Relaxed structures from a DFT study of self-trapped holes (a peroxide at charge +2) in amorphous InGaZnO4 of low density (4.75 g/cm³)

They can include metastable forms and reference structures, such as a clean host or a free molecule. Learned potentials proposed many of the starting structures, and made any amorphous part.

A periodic cell (24 Ga, 24 In, 96 O and 24 Zn atoms, charge +2), relaxed in r2SCAN:
168
Lattice="13.7055 0 0 0 13.7055 0 0 0 13.7055" pbc="T T T"
Zn 12.123 11.391 0.042
O 2.208 12.735 -0.001
In 7.021 1.51 0.08
Zn 1.145 10.994 0.086
O 7.531 8.23 0.164
O 13.111 0.939 0.337
Ga 7.61 6.397 0.355
Ga 3.158 8.373 0.474
O 4.875 7.951 0.72
O 10.353 11.528 0.686
Ga 10.331 7.476 0.83
In 4.031 11.555 0.797
O 8.597 0.477 0.945
Zn 3.77 2.002 1.033
O 6.286 5.24 0.968
O 11.758 6.276 0.954
O 5.879 10.639 0.992
In 10.315 4.383 1.052
O 2.523 10.056 1.101
O 9.15 6.097 1.248
In 0.023 6.876 1.151
O 5.593 2.314 1.289
In 1.012 0.104 1.425
O 13.547 11.944 1.406
Ga 6.437 8.951 1.538
Zn 12.162 1.802 1.687
O 2.11 7.488 1.782
O 8.727 3.107 1.872
Zn 5.04 6.429 1.939
O 2.299 1.604 2.13
Zn 6.798 3.72 2.104
O 11.773 3.559 2.201
O 10.491 8.663 2.163
O 13.359 8.59 2.308
In 9.729 10.6 2.34
Ga 9.156 1.419 2.508
O 0.593 5.486 2.642
Zn 1.44 9.205 2.627
O 7.824 9.816 2.563
O 3.948 12.321 2.719
O 10.858 0.815 2.812
O 6.129 7.71 2.983
O 3.82 5.474 3.061
Ga 2.185 6.158 3.189
Ga 11.892 8.702 3.394
O 13.353 1.742 3.508
In 13.328 11.692 3.483
O 1.229 13.224 3.515
In 13.29 3.94 3.58
O 11.575 10.553 3.671
O 6.396 3.936 3.935
Ga 2.549 11.941 3.855
O 1.384 10.534 3.961
In 1.754 1.522 4.141
O 9.051 11.592 4.136
O 8.391 1.19 4.195
Zn 5.095 12.819 4.221
Ga 7.578 10.387 4.25
Ga 11.919 0.887 4.361
Zn 4.902 4.887 4.542
O 1.381 3.536 4.636
O 1.851 7.255 4.774
Ga 5.967 7.932 4.778
O 5.743 0.817 4.926
O 12.317 12.884 4.856
O 12.058 4.76 5.039
O 11.765 8.024 5.023
O 6.507 11.73 4.963
Zn 10.767 11.739 5.103
In 7.159 2.613 5.22
O 4.627 9.14 5.284
In 8 13.191 5.317
O 3.37 12.542 5.352
O 7.286 9.064 5.47
O 1.117 6.402 5.746
O 5.632 6.402 5.725
O 11.4 1.727 5.9
In 12.686 6.535 5.91
O 2.866 1.786 6.014
In 10.642 3.663 5.999
O 3.805 4.524 6.13
In 2.894 8.629 6.143
Ga 4.637 1.21 6.324
Ga 2.245 3.605 6.252
O 8.655 3.394 6.481
O 9.812 12.691 6.508
Zn 6.038 10.13 6.579
O 5.872 2.498 7.015
Ga 3.11 11.846 7.034
Ga 4.535 5.92 7.102
O 2.024 10.204 7.064
Zn 10.857 0.482 7.325
O 7.285 13.491 7.353
O 4.72 11.136 7.531
O 3.212 7.134 7.581
O 4.414 0.023 7.703
O 1.337 4.119 7.75
O 10.751 4.835 7.752
O 13.122 6.503 7.944
Zn 8.77 12.065 7.989
Zn 7.65 1.482 8.148
O 7.223 10.877 8.09
In 1.455 6.15 8.235
Ga 5.909 12.412 8.153
O 1.921 12.548 8.294
O 9.58 1.575 8.377
Zn 9.343 3.632 8.422
Ga 5.4 3.278 8.642
O 5.106 5.106 8.667
In 2.741 0.767 8.785
O 0.783 1.379 8.89
Zn 0.222 3.132 9.048
Ga 11.872 5.595 9.001
O 11.671 13.475 9.031
In 1.519 10.552 9.093
O 3.915 2.478 9.375
Zn 13.653 13.45 9.504
O 6.881 2.609 9.571
O 9.191 11.765 9.828
O 12.665 4.206 9.939
Zn 7.819 10.267 9.88
O 13.4 11.424 9.925
O 5.955 12.737 9.971
Zn 10.31 0.945 10.057
O 3.325 10.626 10.06
O 2.138 6.097 10.189
O 0.745 8.856 10.183
In 11.209 11.743 10.161
O 9.47 3.683 10.304
O 11.336 6.702 10.39
O 8.67 8.529 10.369
In 4.142 5.732 10.476
O 11.423 9.712 10.709
O 3.241 0.165 10.797
Zn 4.218 12.195 10.774
O 5.142 7.461 10.851
Ga 10.35 8.223 10.93
Ga 8.106 2.741 11.012
Zn 11.239 3.475 11.136
Ga 13.231 9.869 11.07
O 8.589 0.873 11.17
Ga 7.075 13.478 11.181
In 4.274 9.322 11.299
O 6.43 9.82 11.274
O 11.478 1.613 11.422
In 4.345 2.071 11.411
Zn 1.381 7.424 11.42
O 0.442 0.077 11.519
In 7.107 7.857 11.603
O 4.684 4.139 11.674
O 5.876 0.836 12.169
O 11.391 12.696 12.216
Ga 2.106 0.255 12.256
Ga 12.575 0.523 12.324
O 7.463 5.965 12.266
In 11.932 6.128 12.387
O 2.754 8.378 12.424
O 4.457 11.274 12.485
O 7.688 12.314 12.474
O 7.557 3.164 12.679
Zn 6.189 4.554 12.733
O 10.526 7.756 12.729
O 11.079 4.323 12.831
O 0.149 6.781 12.774
O 13.404 10.296 12.827
Zn 6.445 10.917 12.884
O 2.962 1.745 12.973
In 9.488 12.954 13.179

A periodic cell (24 Ga, 24 In, 96 O and 24 Zn atoms, charge +2), relaxed in HSE06:
168
Lattice="13.7055 0 0 0 13.7055 0 0 0 13.7055" pbc="T T T"
In 7.009 1.514 0.062
Zn 1.14 11.026 0.073
Zn 12.116 11.4 0.05
O 7.512 8.229 0.165
O 13.106 0.948 0.351
Ga 7.612 6.405 0.357
Ga 3.153 8.367 0.471
O 10.342 11.512 0.71
Ga 10.345 7.482 0.833
O 4.863 7.972 0.76
In 4.033 11.529 0.802
O 8.586 0.496 0.93
Zn 3.755 2.03 1.018
O 6.293 5.252 0.974
O 11.766 6.288 0.955
O 5.883 10.643 0.999
In 10.324 4.398 1.055
O 2.51 10.054 1.073
O 9.162 6.104 1.228
In 0.029 6.859 1.158
O 5.591 2.319 1.263
In 1.012 0.115 1.414
O 13.542 11.964 1.406
Ga 6.438 8.956 1.548
Zn 12.172 1.832 1.705
O 2.102 7.494 1.78
O 8.742 3.116 1.865
Zn 5.052 6.441 1.954
O 2.284 1.618 2.114
Zn 6.801 3.719 2.101
O 11.788 3.598 2.196
O 10.493 8.656 2.178
O 13.353 8.556 2.323
In 9.734 10.582 2.361
Ga 9.144 1.428 2.504
O 0.608 5.482 2.64
Zn 1.417 9.225 2.602
O 7.828 9.824 2.567
O 3.933 12.315 2.705
O 10.851 0.854 2.816
O 6.14 7.72 3.003
O 3.819 5.5 3.075
Ga 2.185 6.179 3.192
Ga 11.895 8.705 3.408
O 13.336 1.777 3.522
In 13.318 11.721 3.473
O 1.221 13.259 3.504
In 13.275 3.973 3.595
O 11.592 10.556 3.667
Ga 2.53 11.969 3.842
O 6.388 3.905 3.933
O 1.359 10.571 3.921
In 1.735 1.557 4.112
O 9.064 11.57 4.148
O 8.374 1.173 4.186
Zn 5.093 12.797 4.218
Ga 7.588 10.373 4.26
Ga 11.909 0.909 4.364
Zn 4.908 4.879 4.54
O 1.355 3.548 4.644
O 1.846 7.261 4.789
Ga 5.992 7.91 4.8
O 12.304 12.902 4.835
O 5.744 0.799 4.922
O 6.524 11.724 4.947
O 11.762 8.037 5.039
O 12.049 4.782 5.056
Zn 10.776 11.732 5.114
In 7.159 2.602 5.219
O 4.648 9.092 5.343
O 3.368 12.508 5.343
In 8 13.18 5.31
O 7.305 9.053 5.476
O 5.657 6.379 5.74
O 1.095 6.451 5.734
O 11.395 1.748 5.901
O 2.873 1.791 5.95
In 12.674 6.555 5.926
In 10.64 3.679 6.012
O 3.798 4.524 6.12
Ga 2.251 3.595 6.239
In 2.905 8.601 6.168
Ga 4.629 1.205 6.302
O 8.658 3.392 6.46
O 9.806 12.696 6.505
Zn 6.047 10.104 6.603
O 5.855 2.498 6.991
Ga 3.11 11.82 7.023
Ga 4.542 5.899 7.1
O 2.038 10.173 7.077
Zn 10.849 0.491 7.326
O 7.286 13.483 7.346
O 4.727 11.146 7.524
O 3.204 7.096 7.574
O 4.408 0.032 7.689
O 1.359 4.104 7.747
O 10.74 4.852 7.754
O 13.135 6.478 7.943
Zn 8.769 12.042 7.981
Zn 7.672 1.468 8.144
O 7.218 10.868 8.096
In 1.46 6.12 8.239
Ga 5.908 12.415 8.15
O 1.944 12.521 8.292
O 9.594 1.597 8.374
Zn 9.332 3.654 8.43
Ga 5.401 3.259 8.626
O 5.09 5.082 8.666
In 2.758 0.73 8.805
O 0.813 1.36 8.899
Zn 0.242 3.117 9.04
Ga 11.876 5.586 9.005
O 11.66 13.468 9.047
In 1.53 10.545 9.098
O 3.939 2.442 9.384
O 6.91 2.641 9.526
Zn 13.637 13.459 9.518
O 9.215 11.726 9.809
O 12.662 4.184 9.918
Zn 7.832 10.243 9.874
O 13.402 11.422 9.918
O 5.949 12.737 9.968
Zn 10.306 0.954 10.061
O 3.329 10.602 10.069
O 2.153 6.092 10.181
O 0.754 8.87 10.201
In 11.213 11.74 10.169
O 9.473 3.685 10.314
O 11.354 6.697 10.399
O 8.679 8.503 10.374
In 4.149 5.73 10.47
O 11.43 9.711 10.704
O 3.233 0.147 10.811
O 5.154 7.453 10.828
Zn 4.216 12.177 10.787
Ga 10.364 8.218 10.929
Ga 8.099 2.744 10.993
O 8.558 0.881 11.121
Ga 13.232 9.88 11.068
Zn 11.242 3.48 11.152
Ga 7.06 13.486 11.178
In 4.286 9.305 11.292
O 6.435 9.801 11.282
O 11.469 1.616 11.434
In 4.333 2.083 11.416
Zn 1.389 7.416 11.424
O 0.421 0.089 11.537
In 7.109 7.844 11.59
O 4.674 4.147 11.674
O 5.865 0.848 12.159
O 11.36 12.708 12.238
Ga 2.092 0.267 12.253
Ga 12.556 0.533 12.344
O 7.454 5.972 12.274
In 11.939 6.142 12.4
O 2.796 8.337 12.416
O 4.454 11.251 12.497
O 7.683 12.329 12.472
O 7.533 3.153 12.654
Zn 6.184 4.559 12.74
O 10.544 7.768 12.733
O 11.095 4.345 12.842
O 0.153 6.772 12.788
O 13.4 10.321 12.817
Zn 6.447 10.912 12.884
O 2.946 1.763 12.954
In 9.469 12.922 13.218
O 2.205 12.756 13.703

A periodic cell (24 Ga, 24 In, 96 O and 24 Zn atoms, charge +1, net moment 1 μB), relaxed in HSE06:
168
Lattice="13.7055 0 0 0 13.7055 0 0 0 13.7055" pbc="T T T"
Zn 12.08 11.411 0.043
O 2.189 12.719 0.011
In 6.947 1.48 0.073
O 7.501 8.228 0.167
Zn 1.089 10.928 0.227
O 13.091 1.01 0.374
Ga 7.635 6.404 0.365
Ga 3.137 8.327 0.384
O 4.866 7.984 0.729
O 10.315 11.538 0.737
In 3.997 11.471 0.804
O 8.552 0.509 0.946
Ga 10.377 7.498 0.86
Zn 3.72 2.074 0.996
O 6.306 5.259 0.967
O 11.796 6.304 0.966
O 5.891 10.659 1.033
In 10.337 4.428 1.118
In 0.06 6.895 1.144
O 2.51 9.972 1.145
O 5.557 2.323 1.269
O 9.174 6.14 1.272
O 2.133 7.155 1.344
In 1.016 0.147 1.386
O 13.504 12.022 1.389
Ga 6.407 8.948 1.545
Zn 12.228 1.943 1.754
O 8.745 3.15 1.892
Zn 5.02 6.439 1.924
O 2.241 1.697 2.085
Zn 6.782 3.722 2.094
O 10.597 8.684 2.176
O 11.817 3.696 2.282
O 13.493 8.627 2.326
In 9.742 10.556 2.378
Ga 9.149 1.455 2.5
O 7.847 9.741 2.599
O 3.898 12.349 2.677
O 10.868 0.933 2.808
O 0.604 5.675 2.83
Zn 1.6 9.13 2.864
O 3.83 5.372 2.977
O 6.06 7.756 3.024
Ga 2.305 6.331 3.069
Ga 12.018 8.739 3.406
In 13.28 11.792 3.45
O 1.207 13.359 3.488
O 13.324 1.884 3.575
In 13.317 4.104 3.684
O 11.589 10.584 3.675
Ga 2.487 12.045 3.823
O 6.357 3.853 3.927
O 1.281 10.706 3.929
O 2.59 7.909 3.986
In 1.726 1.635 4.098
O 9.03 11.564 4.144
O 8.387 1.179 4.183
Zn 5.076 12.769 4.182
Ga 7.566 10.362 4.259
Ga 11.895 0.993 4.382
Zn 4.856 4.843 4.503
O 1.377 3.575 4.737
Ga 5.921 7.884 4.816
O 12.268 12.97 4.816
O 5.802 0.729 4.938
O 6.488 11.69 4.926
O 11.816 8.044 5.017
Zn 10.76 11.773 5.089
In 7.23 2.645 5.226
O 12.152 4.893 5.194
O 3.386 12.469 5.333
In 7.934 13.187 5.277
O 7.248 9.058 5.528
O 4.676 9.056 5.607
O 5.695 6.313 5.691
O 11.369 1.801 5.932
O 2.922 1.768 5.956
In 12.848 6.708 6.034
In 2.687 8.314 6.042
In 10.703 3.782 6.055
O 3.87 4.466 6.161
O 1.168 6.874 6.204
Ga 4.672 1.179 6.294
Ga 2.3 3.574 6.315
O 8.707 3.439 6.442
O 9.774 12.708 6.478
Zn 5.996 10.012 6.672
Ga 3.062 11.623 6.918
O 5.943 2.435 7.016
O 2.072 10.029 7.049
Ga 4.624 5.871 7.114
Zn 10.793 0.512 7.314
O 7.29 13.407 7.355
O 4.748 11.133 7.5
O 4.478 0.053 7.724
O 3.402 7.089 7.668
O 1.415 4.092 7.815
O 10.686 4.801 7.86
Zn 8.742 12 7.927
O 7.187 10.775 8.033
O 13.056 6.474 8.093
Ga 5.867 12.448 8.145
Zn 7.594 1.418 8.152
In 1.466 6.183 8.186
O 1.988 12.443 8.194
O 9.507 1.542 8.389
Zn 9.306 3.586 8.446
Ga 5.394 3.203 8.639
O 5.19 5.025 8.675
In 2.736 0.651 8.759
O 0.802 1.322 8.911
In 1.527 10.497 9.049
Zn 0.273 3.122 9.067
Ga 11.847 5.542 9.074
O 11.604 13.471 9.059
O 3.904 2.397 9.352
O 6.838 2.513 9.602
Zn 13.577 13.474 9.568
O 9.185 11.652 9.738
Zn 7.82 10.201 9.87
O 13.387 11.438 9.902
O 12.635 4.118 9.972
O 3.349 10.595 10.004
O 5.97 12.648 9.973
Zn 10.272 0.96 10.08
O 2.141 6.094 10.156
O 0.736 8.893 10.193
In 11.185 11.725 10.161
O 9.439 3.589 10.342
In 4.133 5.716 10.398
O 8.673 8.483 10.382
O 11.265 6.644 10.457
O 11.424 9.71 10.719
O 3.203 0.099 10.787
O 5.168 7.412 10.83
Zn 4.203 12.146 10.797
Ga 8.059 2.678 11.03
Ga 10.358 8.209 10.955
Ga 13.238 9.906 11.081
O 8.548 0.817 11.195
Zn 11.212 3.464 11.202
In 4.29 9.278 11.216
Ga 7.035 13.437 11.202
O 6.431 9.778 11.267
In 4.312 2.064 11.386
Zn 1.371 7.404 11.399
O 11.424 1.595 11.474
O 0.389 0.088 11.571
O 4.671 4.132 11.634
In 7.106 7.818 11.601
O 5.823 0.795 12.16
O 11.328 12.701 12.239
Ga 2.084 0.215 12.25
O 7.485 5.952 12.287
O 2.778 8.406 12.329
Ga 12.529 0.536 12.387
In 11.915 6.132 12.423
O 4.449 11.213 12.499
O 7.674 12.278 12.484
O 7.473 3.118 12.672
Zn 6.166 4.57 12.722
O 0.099 6.815 12.737
O 10.519 7.783 12.762
O 13.382 10.345 12.831
O 2.937 1.727 12.929
O 11.066 4.335 12.892
Zn 6.424 10.872 12.893
In 9.441 12.942 13.229
